Relaxed structures: GaAs0.5625Sb0.4375/Al0.5Ga0.5As on AlAs0.75Sb0.25(001)

Each layer is strained to the substrate's lattice, and an alloy is one quasirandom cell.

Bulk Al0.5Ga0.5As, strained in its (001) plane (Al0.5Ga0.5As), relaxed in r2SCAN+rVV10:
{"group": "C2", "cell": {"a": 11.58, "b": 11.58, "c": 11.066, "beta": 90.0}, "sites": [["Al", "4c", 0.125, 0.8749, 0.1253], ["Al", "4c", 0.125, 0.125, 0.375], ["Al", "4c", 0.1251, 0.3751, 0.1248], ["Al", "4c", 0.1251, 0.125, 0.8749], ["As", "2a", 0, 0.2499, 0], ["As", "2a", 0, 0.7501, 0], ["As", "2b", 0, 0.25, 0.5], ["As", "2b", 0, 0.75, 0.5], ["As", "4c", 0, 0, 0.7502], ["As", "4c", 0, 0.5, 0.2498], ["As", "4c", 0.2499, 0, 0.9999], ["As", "4c", 0.25, 0.25, 0.2499], ["As", "4c", 0.25, 0.5, 0.5001], ["As", "4c", 0.25, 0.25, 0.7503], ["Ga", "4c", 0.1248, 0.625, 0.8749], ["Ga", "4c", 0.1249, 0.625, 0.3751], ["Ga", "4c", 0.125, 0.3751, 0.6249], ["Ga", "4c", 0.1251, 0.8749, 0.625]]}

A superlattice of the two layers (12 Al, 39 As, 36 Ga and 9 Sb atoms), relaxed in r2SCAN:
96
Lattice="8.1883 0 0 0 8.1883 0 0 0 34.3115" pbc="T T T"
Ga 0.07 0.031 0.727
Ga 4.099 4.095 0.848
Ga 8.184 4.066 0.81
Ga 4.011 8.183 0.768
As 2.024 0.015 2.201
As 2.031 4.082 2.208
Sb 6.154 0.005 2.256
As 6.159 4.07 2.259
Ga 2.04 2.052 3.634
Ga 1.98 6.14 3.568
Ga 6.239 6.041 3.716
Ga 6.141 2.124 3.777
As 0.049 2.062 5.102
As 4.038 2.066 5.109
As 0.068 6.124 5.105
Sb 4.057 6.128 5.151
Ga 0.085 0.005 6.496
Ga 0.101 4.089 6.514
Ga 3.997 0.119 6.605
Ga 3.982 3.98 6.628
As 2.008 0.037 8.043
As 2.006 4.058 8.047
Sb 6.169 0.043 8.064
Sb 6.17 4.056 8.066
Ga 2.04 6.129 9.392
Ga 1.957 2.064 9.505
Ga 6.133 6.145 9.598
Ga 6.264 2.048 9.715
As 0.078 2.071 11.097
Sb 4.05 2.06 11.103
Sb 0.056 6.13 11.089
Sb 4.026 6.121 11.1
Ga 0.116 0.111 12.548
Ga 0.034 3.995 12.631
Ga 4.075 4.088 12.743
Ga 3.965 8.187 12.669
As 1.998 0.037 14.117
Sb 6.174 0.026 14.056
As 6.183 4.047 14.07
As 2.015 4.06 14.112
Ga 6.272 6.041 15.495
Ga 1.932 6.136 15.451
Ga 2.04 2.057 15.573
Ga 6.143 2.123 15.616
Sb 4.091 6.125 16.925
As 0.006 2.063 16.994
As 4.084 2.069 16.994
As 0.017 6.124 16.987
Al 8.187 0.004 18.37
Ga 4.1 0.074 18.426
Ga 0.018 4.089 18.401
Ga 4.076 4.026 18.463
As 2.033 0.014 19.796
As 6.158 0.019 19.797
As 2.032 4.08 19.842
As 6.156 4.079 19.806
Al 2.031 2.039 21.216
Al 6.158 2.047 21.212
Al 2.046 6.149 21.186
Ga 6.14 6.142 21.181
As 4.096 2.043 22.58
As 8.187 2.043 22.614
As 0 6.146 22.583
As 4.094 6.147 22.577
Al 0 4.102 23.978
Ga 4.096 4.098 23.973
Al 4.097 8.187 23.98
Al 8.186 8.181 23.987
As 2.047 4.096 25.367
As 6.14 4.096 25.366
As 2.049 8.187 25.366
As 6.139 8.186 25.365
Al 2.047 2.048 26.758
Ga 6.139 2.047 26.76
Ga 2.048 6.14 26.762
Ga 6.139 6.142 26.76
As 4.094 2.044 28.148
As 8.187 2.043 28.15
As 4.096 6.144 28.148
As 8.185 6.145 28.153
Ga 4.101 4.098 29.531
Ga 8.18 4.094 29.535
Ga 4.095 8.185 29.546
Al 8.187 0 29.55
As 2.05 4.097 30.907
As 6.136 4.096 30.939
As 2.047 8.185 30.946
As 6.139 8.186 30.942
Al 6.123 2.047 32.325
Al 2.066 2.069 32.299
Al 2.046 6.119 32.315
Ga 6.14 6.14 32.342
As 0.012 2.07 33.662
As 4.083 2.066 33.719
As 0.011 6.123 33.717
As 4.079 6.119 33.719
